Relaxed structures: F-43m InAs(100) on Fm-3m CsF(100)

2 cells of InAs(100) on 2 of CsF(100), with [001] along [001]; the film is strained by −2.2% and −2.2% in the plane and +2.8% along its normal. The learned potential PET-MAD placed the film on the substrate, for up to three pairs of terminations. DFT then relaxed up to 6 Å on each side of the interface, with the rest of the substrate held and the rest of the film rigid, and the same atoms of each slab alone.

The interface (16 As, 14 Cs, 14 F and 16 In atoms), relaxed in r2SCAN+rVV10:
60
Lattice="4.2077 4.2077 0 -4.2077 4.2077 0 0 0 57.6" pbc="T T F"
Cs -0.002 4.209 7.075
Cs 4.205 4.209 7.075
F 2.099 2.104 7.186
F 2.099 6.312 7.186
F -0.001 0.008 10.019
F -0.001 4.216 10.019
Cs -2.097 2.112 10.089
Cs 2.111 2.112 10.089
Cs 0 0 13.078
F -2.104 2.104 13.078
F 2.104 2.104 13.078
Cs 0 4.208 13.078
F 0 0 16.053
Cs -2.104 2.104 16.053
Cs 2.104 2.104 16.053
F 0 4.208 16.053
Cs 0 0 19.028
F -2.104 2.104 19.028
F 2.104 2.104 19.028
Cs 0 4.208 19.028
Cs -2.077 6.293 21.941
Cs -2.079 2.084 22.05
F -4.182 4.19 22.058
F 0.027 4.185 22.057
F -2.05 6.253 24.697
Cs 0.051 4.153 25.092
Cs 0.056 8.357 25.091
F -2.044 2.044 25.596
In 2.171 6.242 27.832
As 0.433 2.031 28.327
As -0.299 6.239 28.33
In 0.07 4.134 29.966
In 0.069 8.343 29.966
As -2.034 4.123 31.533
As 2.173 4.144 31.533
In -2.035 6.237 33.086
In 2.173 6.237 33.086
As 0.069 2.029 34.651
As 0.069 6.237 34.651
In 0.069 4.133 36.215
In 0.069 8.341 36.215
As -2.035 4.133 37.779
As 2.173 4.133 37.779
In -2.035 6.237 39.344
In 2.173 6.237 39.344
As 0.069 2.029 40.908
As 0.069 6.237 40.908
In 0.069 4.133 42.472
In 0.069 8.341 42.472
As -2.035 4.133 44.036
As 2.173 4.133 44.036
In -2.035 6.237 45.601
In 2.173 6.237 45.601
As 0.078 2.022 47.151
As 0.062 6.232 47.152
In 0.063 4.128 48.732
In 0.067 8.335 48.734
As -2.036 3.74 50.371
As 2.169 4.517 50.366
In -2.037 6.233 50.522

The strained slab of F-43m InAs(100) alone (16 As and 16 In atoms), relaxed in r2SCAN+rVV10:
32
Lattice="4.2077 4.2077 0 -4.2077 4.2077 0 0 0 35.84" pbc="T T F"
In 2.183 6.228 6.657
As 0.45 2.021 6.889
As -0.292 6.228 6.89
In 0.078 4.125 8.541
In 0.079 8.332 8.541
As -2.026 4.116 10.114
As 2.182 4.131 10.114
In -2.027 6.228 11.668
In 2.18 6.228 11.668
As 0.076 2.02 13.232
As 0.076 6.228 13.232
In 0.076 4.124 14.796
In 0.076 8.331 14.796
As -2.027 4.124 16.36
As 2.18 4.124 16.36
In -2.027 6.228 17.925
In 2.18 6.228 17.925
As 0.076 2.02 19.489
As 0.076 6.228 19.489
In 0.076 4.124 21.053
In 0.076 8.331 21.053
As -2.027 4.124 22.618
As 2.18 4.124 22.618
In -2.027 6.228 24.182
In 2.18 6.228 24.182
As 0.085 2.012 25.732
As 0.069 6.223 25.733
In 0.07 4.118 27.314
In 0.075 8.325 27.315
As 2.176 4.508 28.947
As -2.029 3.731 28.953
In -2.03 6.224 29.103

The interface (16 As, 14 Cs, 14 F and 16 In atoms), relaxed in r2SCAN+rVV10:
60
Lattice="4.2077 4.2077 0 -4.2077 4.2077 0 0 0 60.48" pbc="T T F"
Cs -0.002 4.209 6.969
Cs 4.205 4.209 6.969
F 2.099 2.104 7.08
F 2.099 6.312 7.08
F -0.001 0.008 9.913
F -0.001 4.216 9.913
Cs -2.097 2.112 9.983
Cs 2.111 2.112 9.983
Cs 0 0 12.971
F -2.104 2.104 12.971
F 2.104 2.104 12.971
Cs 0 4.208 12.971
F 0 0 15.947
Cs -2.104 2.104 15.947
Cs 2.104 2.104 15.947
F 0 4.208 15.947
Cs 0 0 18.922
F -2.104 2.104 18.922
F 2.104 2.104 18.922
Cs 0 4.208 18.922
Cs -2.105 2.139 21.927
Cs 2.102 2.141 21.914
F 0 0.036 21.954
F -0.003 4.245 21.954
F -2.11 2.173 24.824
F 2.099 2.18 24.838
Cs -0.001 0.073 24.951
Cs -0.01 4.281 24.951
As 2.092 2.24 27.569
In 2.076 3.821 29.57
In -2.132 4.883 29.579
As -0.031 0.153 31.069
As -0.025 4.358 31.069
In -0.043 2.256 32.649
In -0.009 6.464 32.647
As -2.13 2.255 34.205
As 2.078 2.255 34.205
In -2.13 4.359 35.77
In 2.078 4.359 35.77
As -0.026 0.151 37.334
As -0.026 4.359 37.334
In -0.026 2.255 38.898
In -0.026 6.463 38.898
As -2.13 2.255 40.462
As 2.078 2.255 40.462
In -2.13 4.359 42.027
In 2.078 4.359 42.027
As -0.026 0.151 43.591
As -0.026 4.359 43.591
In -0.026 2.255 45.155
In -0.026 6.463 45.155
As -2.13 2.255 46.72
As 2.078 2.255 46.72
In 2.078 4.336 48.277
In -2.133 4.381 48.276
As -0.026 0.15 49.865
As -0.028 4.364 49.861
In -0.514 2.26 51.358
In 0.448 6.464 51.366
As -2.134 2.216 53.303

The strained slab of F-43m InAs(100) alone (16 As and 16 In atoms), relaxed in r2SCAN+rVV10:
32
Lattice="4.2077 4.2077 0 -4.2077 4.2077 0 0 0 40.32" pbc="T T F"
As 2.096 2.267 7.318
In -2.138 4.849 9.245
In 2.07 3.886 9.251
As -0.031 0.163 10.765
As -0.034 4.368 10.764
In -0.042 2.266 12.345
In -0.013 6.473 12.343
As -2.131 2.262 13.902
As 2.076 2.262 13.902
In -2.131 4.366 15.466
In 2.076 4.366 15.466
As -0.028 0.159 17.03
As -0.028 4.366 17.03
In -0.028 2.262 18.595
In -0.028 6.47 18.595
As -2.131 2.262 20.159
As 2.076 2.262 20.159
In -2.131 4.366 21.723
In 2.076 4.366 21.723
As -0.028 0.159 23.287
As -0.028 4.366 23.287
In -0.028 2.262 24.852
In -0.028 6.47 24.852
As -2.131 2.262 26.416
As 2.076 2.262 26.416
In 2.077 4.344 27.973
In -2.134 4.389 27.972
As -0.027 0.158 29.561
As -0.029 4.372 29.557
In -0.515 2.267 31.054
In 0.447 6.472 31.062
As -2.135 2.223 32.999
